Relaxed point defects in BaBi2O6 (P-31m)

Each is one defect in a periodic cell, named by the atoms that it adds and removes. Nearby atoms may have rearranged, and its site needn't be the most stable one. Unless it was free, the lattice is the bulk crystal's, which may come from another functional.

One interstitial Bi atom (Ba12Bi25O72, charge +4, atomic moments summing to 0.9 μB), relaxed in r2SCAN+rVV10:
109
Lattice="11.1851 0 -5.7203 -5.5926 9.6866 -5.7203 5.5926 9.6866 5.7203" pbc="T T T"
Bi 2.799 11.283 -8.594
Bi 8.386 11.308 -8.309
O 6.642 7.942 -7.515
O 6.356 14.496 -7.523
O 6.27 4.853 -7.406
O 3.926 6.741 -7.371
O 9.45 6.684 -7.433
O 9.058 9.615 -7.376
O 3.364 9.678 -7.351
O 1.028 11.482 -7.386
O 6.584 11.574 -7.376
O 3.853 12.703 -7.44
O 9.52 12.742 -7.385
O 9.495 16.461 -7.358
O 9.481 2.947 -7.29
O 1.145 7.71 -7.337
O -2.135 9.835 -7.317
Ba 2.817 4.929 -5.764
Ba 8.357 4.865 -5.729
Ba 0.37 9.493 -5.719
Ba 5.519 9.643 -5.685
Ba 8.376 14.625 -5.689
O 10.577 4.849 -4.159
O 1.682 12.602 -4.187
O 10.17 1.794 -4.068
O 1.694 6.78 -4.111
O 4.524 7.75 -4.094
O 10.09 7.838 -4.079
O -1.043 7.918 -4.067
O 2.333 9.69 -4.138
O 7.695 9.688 -4.061
O -3.466 9.837 -4.123
O -1.194 11.457 -4.124
O 10.128 11.505 -4.065
O 4.526 11.592 -4.106
O 7.337 12.71 -4.068
O 10.55 14.512 -4.095
O 7.254 16.434 -4.087
O 10.045 17.383 -4.119
O 7.332 3.01 -4.021
O 7.342 6.653 -4.03
O 4.906 14.557 -4.046
O 4.851 4.803 -3.943
Bi 11.146 3.249 -2.94
Bi 0.017 6.478 -2.869
Bi 11.155 6.469 -2.887
Bi -2.789 8.035 -2.934
Bi 2.833 8.088 -2.876
Bi 8.389 8.097 -2.856
Bi 13.956 8.09 -2.872
Bi 2.818 11.324 -2.898
Bi 8.385 11.303 -2.872
Bi 0.035 12.943 -2.943
Bi 5.609 12.917 -2.871
Bi 11.164 12.905 -2.872
Bi 11.198 16.118 -2.893
Bi 8.391 17.731 -2.87
Bi 5.635 3.243 -2.795
Bi -0.036 3.268 -2.792
Bi 5.627 6.461 -2.841
Bi 13.96 11.326 -2.845
Bi 5.581 16.127 -2.835
Bi 2.788 17.72 -2.791
O 0.992 11.472 -1.802
O 0.723 4.843 -1.659
O 9.463 6.681 -1.668
O 3.394 9.719 -1.655
O 9.076 9.7 -1.666
O 6.64 11.511 -1.682
O 12.241 11.562 -1.65
O 3.839 12.702 -1.692
O 9.431 12.714 -1.68
O 0.699 14.53 -1.732
O 1.037 17.592 -1.666
O 1.189 1.783 -1.6
O 3.738 2.929 -1.6
O 6.189 4.841 -1.563
O 3.943 6.819 -1.627
O 1.127 7.783 -1.64
O 6.679 7.841 -1.645
O 12.27 7.761 -1.643
O 14.485 9.694 -1.621
O 6.236 14.517 -1.645
O 3.893 16.438 -1.562
Bi 2.795 1.615 -0.001
Ba 8.418 4.852 -0.007
Ba 2.793 5.264 -0.006
Ba 16.417 9.483 -0.006
Ba 11.252 9.635 -0.045
Ba 0.079 9.656 0.033
Ba 5.515 9.668 -0.045
Ba 2.793 14.497 -0.005
O 1.858 2.933 1.594
O 4.865 4.83 1.642
O 1.641 6.833 1.601
O 4.472 7.768 1.609
O 2.213 9.718 1.628
O 13.424 9.676 1.604
O 1.705 16.431 1.559
O 7.342 6.675 1.701
O 7.708 9.614 1.657
O 10.192 11.559 1.654
O 1.744 12.689 1.665
O 7.261 12.743 1.657
O 4.906 14.539 1.705
O 10.136 7.958 1.797
O 4.605 11.482 1.784
Bi 8.387 11.308 2.588
Bi 5.58 6.466 2.843

One Ba vacancy (Ba11Bi24O72, charge -2), relaxed in r2SCAN+rVV10:
107
Lattice="11.1851 0 -5.7203 -5.5926 9.6866 -5.7203 5.5926 9.6866 5.7203" pbc="T T T"
O 9.397 3.098 -7.455
O -2.019 9.688 -7.453
O 9.397 16.277 -7.455
O 6.227 4.859 -7.374
O 3.863 6.694 -7.362
O 9.455 6.72 -7.377
O 1.091 7.825 -7.376
O 6.647 7.861 -7.398
O 3.48 9.688 -7.396
O 9.052 9.687 -7.365
O 6.648 11.516 -7.396
O 1.091 11.55 -7.377
O 3.861 12.683 -7.364
O 9.456 12.655 -7.377
O 6.227 14.517 -7.375
Ba 2.795 4.844 -5.72
Ba 8.391 4.838 -5.727
Ba -0.006 9.686 -5.727
Ba 5.591 9.686 -5.743
Ba 8.391 14.535 -5.728
O 10.079 1.915 -4.106
O 7.301 3.001 -4.071
O 4.919 4.849 -4.051
O 10.526 4.864 -4.069
O 7.321 6.692 -4.063
O -1.053 7.823 -4.072
O 4.528 7.843 -4.058
O 10.117 7.849 -4.053
O -3.382 9.686 -4.106
O 2.14 9.686 -4.065
O 7.719 9.686 -4.058
O -1.05 11.545 -4.068
O 4.531 11.525 -4.056
O 1.738 12.686 -4.053
O 7.318 12.675 -4.066
O 4.92 14.525 -4.052
O 10.527 14.51 -4.07
O 7.305 16.368 -4.068
O 10.079 17.458 -4.105
O 1.742 6.681 -4.048
O 10.121 11.52 -4.048
Bi 8.408 1.615 -2.882
Bi 5.592 3.219 -2.86
Bi 11.174 3.212 -2.881
Bi -0.009 6.452 -2.86
Bi 5.592 6.458 -2.86
Bi 11.193 6.453 -2.86
Bi -2.806 8.09 -2.882
Bi 2.797 8.073 -2.859
Bi 8.389 8.073 -2.86
Bi -2.806 11.283 -2.881
Bi 2.796 11.301 -2.86
Bi 8.388 11.301 -2.86
Bi -0.009 12.921 -2.861
Bi 5.592 12.916 -2.861
Bi 11.193 12.922 -2.859
Bi 5.593 16.154 -2.86
Bi 11.174 16.162 -2.88
Bi 8.409 17.758 -2.88
Bi 2.776 1.615 -2.84
Bi 0.011 3.212 -2.84
Bi 13.991 8.091 -2.839
Bi 13.99 11.284 -2.839
Bi 0.011 16.162 -2.839
Bi 2.777 17.759 -2.839
O 3.879 3.006 -1.653
O 6.265 4.849 -1.669
O 0.658 4.863 -1.65
O 3.867 6.698 -1.654
O 9.447 6.688 -1.667
O 6.654 7.849 -1.665
O 12.235 7.829 -1.652
O 1.064 7.854 -1.671
O 3.465 9.688 -1.662
O 9.044 9.687 -1.655
O 1.067 11.526 -1.667
O 6.656 11.53 -1.662
O 3.864 12.681 -1.658
O 9.443 12.693 -1.671
O 0.658 14.51 -1.651
O 6.265 14.525 -1.669
O 1.105 1.915 -1.615
O 14.566 9.688 -1.614
O 12.237 11.551 -1.648
O 3.884 16.373 -1.649
O 1.106 17.459 -1.614
Ba 2.793 4.839 0.007
Ba 8.388 4.844 0
Ba -0.001 9.687 0
Ba 5.593 9.687 0.023
Ba 11.19 9.687 0.007
Ba 2.793 14.536 0.007
O 7.323 6.691 1.645
O 2.132 9.687 1.644
O 7.321 12.68 1.642
O 1.788 3.097 1.735
O 4.958 4.857 1.655
O 1.729 6.719 1.656
O 10.094 7.824 1.657
O 4.537 7.858 1.676
O 7.705 9.686 1.676
O 13.203 9.686 1.733
O 4.537 11.513 1.677
O 10.093 11.549 1.656
O 1.729 12.654 1.657
O 4.958 14.515 1.654
O 1.787 16.276 1.734
